Relaxed structures: P42/mnm IrO2(110) on C2/m As2Te3(001)

6 cells of IrO2(110) on 4 of As2Te3(001), with [001] along [130]; the film is strained by +2.3% and −3.8% in the plane and +0.2% along its normal. The learned potential PET-MAD placed the film on the substrate, for up to three pairs of terminations. DFT then relaxed up to 6 Å on each side of the interface, with the rest of the substrate held and the rest of the film rigid, and the same atoms of each slab alone.

The interface (48 As, 48 Ir, 96 O and 72 Te atoms), relaxed in r2SCAN+rVV10:
264
Lattice="-6.0325 7.3267 0 -10.0541 -7.3267 0 0 0 56" pbc="T T F"
As -12.05 -0.349 7.063
As -8.029 -0.349 7.063
As -4.007 -0.349 7.063
As -6.018 6.978 7.063
Te -10.051 -5.224 7.91
Te -12.062 2.103 7.91
Te -8.04 2.103 7.91
Te -4.019 2.103 7.91
Te -14.062 -1.419 8.5
Te -10.04 -1.419 8.5
Te -6.018 -1.419 8.5
Te -1.997 -1.419 8.5
As -14.079 1.299 9.879
As -10.057 1.299 9.879
As -6.036 1.299 9.879
As -2.014 1.299 9.879
Te -12.064 -3.521 10.976
Te -8.043 -3.521 10.976
Te -10.053 3.805 10.976
Te -6.032 3.805 10.976
Te -10.056 -7.03 11.632
Te -12.066 0.297 11.632
Te -8.045 0.297 11.632
Te -4.023 0.297 11.632
As -10.054 -4.503 12.728
As -12.065 2.824 12.728
As -8.043 2.824 12.728
As -4.022 2.824 12.728
Te -14.076 -1.884 14.188
Te -10.054 -1.884 14.188
Te -6.032 -1.884 14.188
Te -8.043 5.442 14.188
Te -8.043 -5.407 14.659
Te -10.054 1.92 14.659
Te -6.032 1.92 14.659
Te -2.011 1.92 14.659
As -12.065 -2.974 15.686
As -8.043 -2.974 15.686
As -10.054 4.353 15.686
As -6.032 4.353 15.686
As -10.054 -6.782 16.94
As -12.065 0.545 16.94
As -8.043 0.545 16.94
As -4.022 0.545 16.94
Te -10.054 -4.349 17.966
Te -6.032 -4.349 17.966
Te -8.043 2.978 17.966
Te -4.022 2.978 17.966
Te -14.076 -0.545 18.438
Te -10.054 -0.545 18.438
Te -6.032 -0.545 18.438
Te -2.011 -0.545 18.438
As -8.043 -5.253 19.897
As -10.054 2.074 19.897
As -6.032 2.073 19.897
As -2.011 2.074 19.897
Te -12.065 -2.721 20.983
Te -8.043 -2.721 20.983
Te -4.022 -2.721 20.983
Te -6.032 4.606 20.983
Te -10.054 -6.225 21.633
Te -12.065 1.102 21.633
Te -8.043 1.101 21.633
Te -4.022 1.101 21.633
As -10.054 -3.693 22.718
As -6.032 -3.693 22.718
As -8.043 3.634 22.718
As -4.022 3.634 22.718
Te -14.076 -1.075 24.178
Te -10.054 -1.075 24.178
Te -6.032 -1.075 24.178
Te -2.011 -1.075 24.178
Te -12.065 -4.597 24.649
Te -8.043 -4.597 24.649
Te -10.054 2.729 24.649
Te -6.033 2.729 24.649
As -12.065 -2.164 25.676
As -8.043 -2.164 25.676
As -4.022 -2.164 25.676
As -6.033 5.162 25.676
As -10.054 -5.972 26.93
As -12.065 1.354 26.93
As -8.043 1.355 26.93
As -4.022 1.354 26.93
Te -10.054 -3.539 27.956
Te -6.032 -3.539 27.956
Te -8.043 3.788 27.956
Te -4.022 3.788 27.956
Te -14.076 0.265 28.427
Te -10.054 0.265 28.427
Te -6.032 0.265 28.427
Te -2.011 0.265 28.427
As -12.065 -4.444 29.887
As -8.043 -4.444 29.887
As -10.054 2.883 29.887
As -6.032 2.883 29.887
Te -12.098 -1.853 30.859
Te -3.903 -1.879 30.959
Te -8.132 -1.965 31.194
Te -5.988 5.409 31.199
Te -4.014 1.854 31.528
Te -12.037 1.934 31.617
Te -8.107 1.944 31.629
Te -10.048 -5.463 31.662
As -8.113 4.463 32.603
As -3.814 4.582 32.589
As -6.15 -2.851 32.786
As -9.885 -3.193 32.946
Te -6.374 -0.029 33.929
Te -2.342 0.159 34.125
Te -7.85 -4.137 34.493
Te -13.826 -0.554 34.466
As -11.296 -1.056 35.236
As -4.549 -0.813 35.513
Te -9.328 0.961 35.498
Te -10.779 3.313 35.544
Te -11.941 -4.808 35.551
Te -4.92 4.144 35.82
As -8.214 -2.006 36.038
As -6.79 6.188 36.13
O -4.396 0.346 36.902
O -6.39 2.842 36.939
O -8.257 5.298 36.922
O -9.393 -3.244 36.963
O -11.595 -0.961 36.991
O -13.525 1.547 37.025
O -7.092 0.423 38.028
O -10.08 -5.656 38.107
O -12.123 -3.213 38.129
O -5.053 -2 38.084
Ir -7.022 -1.552 38.124
O -14.141 -0.783 38.133
Ir -9.037 0.919 38.116
Ir -1.97 2.157 38.144
O -9.072 2.884 38.112
Ir -8.478 -4.587 38.23
Ir -3.444 -0.908 38.242
Ir -12.578 0.332 38.233
Ir -5.508 1.518 38.196
Ir -11.005 3.365 38.155
Ir -4.022 4.575 38.202
Ir -6.017 7.029 38.21
O -6.899 -3.505 38.283
Ir -10.529 -2.145 38.272
O -8.961 -1.035 38.322
O -1.902 0.214 38.334
O -10.975 1.405 38.267
O -3.916 2.599 38.294
Ir -7.469 3.952 38.255
O -5.922 5.057 38.519
O -9.511 -3.356 39.448
O -11.571 -0.931 39.45
O -4.545 0.246 39.42
O -6.529 2.672 39.442
O -8.526 5.164 39.449
O -13.559 1.507 39.455
O -6.905 -1.456 40.166
O -8.947 0.961 40.153
O -1.907 2.186 40.173
O -10.967 3.399 40.173
O -3.862 4.657 40.194
O -5.864 7.119 40.21
O -9.391 -5.273 41.424
O -7.535 -3.804 41.372
Ir -9.472 -3.319 41.393
O -11.399 -2.839 41.419
Ir -5.945 -2.712 41.381
O -4.358 -1.625 41.416
O -9.547 -1.361 41.369
Ir -11.484 -0.883 41.392
O -13.41 -0.394 41.434
Ir -7.955 -0.271 41.376
O -2.5 -0.149 41.365
Ir -4.441 0.329 41.38
O -6.37 0.817 41.419
Ir -0.914 0.954 41.392
O -11.556 1.075 41.373
Ir -13.492 1.561 41.399
Ir -9.966 2.168 41.376
O -4.511 2.292 41.362
Ir -6.449 2.769 41.39
O -8.383 3.26 41.411
Ir -2.922 3.391 41.389
O -6.523 4.734 41.376
Ir -8.462 5.217 41.394
Ir -4.935 5.834 41.397
O -6.952 -1.495 42.602
O -8.963 0.947 42.602
O -1.925 2.168 42.602
O -10.974 3.389 42.602
O -3.936 4.611 42.602
O -5.947 7.053 42.602
O -9.462 -3.321 43.345
O -11.473 -0.879 43.345
O -4.435 0.342 43.345
O -13.484 1.563 43.345
O -6.446 2.784 43.345
O -8.457 5.226 43.345
O -10.037 -5.641 44.551
Ir -8.457 -4.544 44.566
O -6.879 -3.446 44.598
O -12.048 -3.198 44.551
Ir -10.468 -2.101 44.566
O -5.01 -1.977 44.551
Ir -6.949 -1.488 44.571
O -8.889 -1.004 44.598
Ir -3.43 -0.88 44.566
O -14.059 -0.756 44.551
O -1.852 0.217 44.598
Ir -12.479 0.341 44.566
O -7.021 0.465 44.551
Ir -8.959 0.954 44.571
O -10.9 1.438 44.598
Ir -5.441 1.562 44.566
Ir -1.921 2.175 44.571
O -3.862 2.66 44.598
O -9.032 2.907 44.551
Ir -10.97 3.397 44.571
Ir -7.452 4.004 44.566
Ir -3.932 4.618 44.571
O -5.873 5.102 44.598
Ir -5.943 7.06 44.571
O -9.496 -3.348 45.764
O -11.507 -0.906 45.764
O -4.469 0.316 45.764
O -13.518 1.537 45.764
O -6.48 2.758 45.764
O -8.49 5.2 45.764
O -6.918 -1.455 46.519
O -8.928 0.987 46.519
O -1.891 2.208 46.519
O -10.939 3.429 46.519
O -3.901 4.65 46.519
O -5.912 7.093 46.519
Ir -9.424 -3.283 47.684
Ir -11.435 -0.84 47.684
Ir -4.397 0.381 47.684
Ir -13.446 1.602 47.684
Ir -6.408 2.823 47.684
Ir -8.419 5.265 47.684
O -9.34 -5.235 47.825
O -7.496 -3.775 47.79
O -11.351 -2.793 47.825
Ir -5.907 -2.672 47.775
O -4.313 -1.572 47.825
O -9.507 -1.333 47.79
O -13.362 -0.351 47.825
Ir -7.918 -0.23 47.775
O -2.469 -0.112 47.79
O -6.324 0.87 47.825
Ir -0.88 0.991 47.775
O -11.517 1.109 47.79
Ir -9.929 2.212 47.775
O -4.479 2.33 47.79
O -8.335 3.312 47.825
Ir -2.891 3.434 47.775
O -6.49 4.773 47.79
Ir -4.902 5.876 47.775
O -6.926 -1.462 48.925
O -8.937 0.98 48.925
O -1.899 2.201 48.925
O -10.947 3.422 48.925
O -3.91 4.643 48.925
O -5.92 7.085 48.925

The strained slab of P42/mnm IrO2(110) alone (48 Ir and 96 O atoms), relaxed in r2SCAN+rVV10:
144
Lattice="-6.0325 7.3267 0 -10.0541 -7.3267 0 0 0 25.6" pbc="T T F"
O -9.434 -3.301 6.839
O -11.445 -0.859 6.838
O -4.407 0.362 6.839
O -13.456 1.583 6.838
O -6.418 2.804 6.838
O -8.429 5.246 6.838
O -10.013 -5.619 8.008
Ir -8.427 -4.521 8.008
O -6.842 -3.422 7.999
O -12.024 -3.177 8.008
Ir -10.438 -2.078 8.008
O -4.986 -1.956 8.008
O -8.852 -0.98 7.999
Ir -3.4 -0.857 8.008
O -14.035 -0.735 8.008
O -1.814 0.241 7.999
Ir -12.448 0.364 8.007
O -6.997 0.486 8.008
O -10.863 1.463 7.999
Ir -5.411 1.585 8.008
O -3.825 2.683 7.999
O -9.008 2.929 8.008
Ir -7.421 4.027 8.007
O -5.836 5.126 7.999
Ir -6.918 -1.467 8.098
Ir -8.929 0.975 8.098
Ir -1.891 2.196 8.098
Ir -10.94 3.417 8.098
Ir -3.902 4.638 8.098
Ir -5.913 7.081 8.098
O -9.44 -3.305 9.245
O -11.45 -0.863 9.245
O -4.413 0.358 9.245
O -13.461 1.579 9.245
O -6.424 2.8 9.245
O -8.434 5.242 9.245
O -6.96 -1.502 10.009
O -8.97 0.94 10.009
O -1.932 2.161 10.009
O -10.981 3.382 10.009
O -3.943 4.604 10.009
O -5.954 7.046 10.009
O -9.374 -5.275 11.192
O -7.522 -3.804 11.209
Ir -9.452 -3.317 11.196
O -11.385 -2.832 11.192
Ir -5.934 -2.707 11.215
O -4.347 -1.611 11.192
O -9.533 -1.362 11.209
Ir -11.463 -0.875 11.196
O -13.396 -0.39 11.192
Ir -7.946 -0.265 11.215
O -2.495 -0.141 11.209
Ir -4.425 0.346 11.196
O -6.358 0.83 11.192
Ir -0.907 0.956 11.215
O -11.543 1.081 11.209
Ir -13.474 1.567 11.196
Ir -9.956 2.177 11.215
O -4.505 2.302 11.209
Ir -6.436 2.788 11.196
O -8.369 3.273 11.192
Ir -2.918 3.398 11.215
O -6.516 4.744 11.209
Ir -8.447 5.231 11.196
Ir -4.929 5.84 11.215
O -6.941 -1.488 12.428
O -8.952 0.954 12.428
O -1.914 2.175 12.428
O -10.963 3.396 12.428
O -3.925 4.618 12.428
O -5.936 7.06 12.428
O -9.451 -3.314 13.172
O -11.462 -0.872 13.172
O -4.424 0.349 13.172
O -13.473 1.57 13.172
O -6.435 2.791 13.172
O -8.446 5.233 13.172
O -10.026 -5.633 14.377
Ir -8.446 -4.537 14.393
O -6.868 -3.439 14.425
O -12.037 -3.191 14.377
Ir -10.457 -2.094 14.393
O -4.999 -1.97 14.377
Ir -6.938 -1.481 14.397
O -8.878 -0.997 14.425
Ir -3.419 -0.873 14.393
O -14.048 -0.749 14.377
O -1.841 0.224 14.425
Ir -12.468 0.348 14.393
O -7.01 0.472 14.377
Ir -8.948 0.961 14.397
O -10.889 1.445 14.425
Ir -5.43 1.569 14.393
Ir -1.91 2.183 14.397
O -3.851 2.667 14.425
O -9.021 2.914 14.377
Ir -10.959 3.404 14.397
Ir -7.441 4.011 14.393
Ir -3.921 4.625 14.397
O -5.862 5.109 14.425
Ir -5.932 7.067 14.397
O -9.485 -3.341 15.591
O -11.496 -0.899 15.591
O -4.458 0.323 15.591
O -13.507 1.544 15.591
O -6.469 2.765 15.591
O -8.479 5.207 15.591
O -6.907 -1.448 16.345
O -8.918 0.994 16.345
O -1.88 2.215 16.345
O -10.928 3.436 16.345
O -3.89 4.657 16.345
O -5.901 7.1 16.345
Ir -9.413 -3.276 17.51
Ir -11.424 -0.833 17.51
Ir -4.386 0.388 17.51
Ir -13.435 1.609 17.51
Ir -6.397 2.83 17.51
Ir -8.408 5.272 17.51
O -7.485 -3.768 17.617
Ir -5.896 -2.665 17.602
O -9.496 -1.326 17.617
Ir -7.907 -0.223 17.602
O -2.458 -0.105 17.617
Ir -0.869 0.998 17.602
O -11.506 1.116 17.617
Ir -9.918 2.22 17.602
O -4.468 2.337 17.617
Ir -2.88 3.441 17.602
O -6.479 4.78 17.617
Ir -4.891 5.883 17.602
O -9.329 -5.228 17.652
O -11.34 -2.786 17.652
O -4.302 -1.565 17.652
O -13.351 -0.344 17.652
O -6.313 0.877 17.652
O -8.324 3.319 17.652
O -6.915 -1.455 18.752
O -8.926 0.987 18.752
O -1.888 2.208 18.752
O -10.937 3.429 18.752
O -3.899 4.65 18.752
O -5.909 7.092 18.752
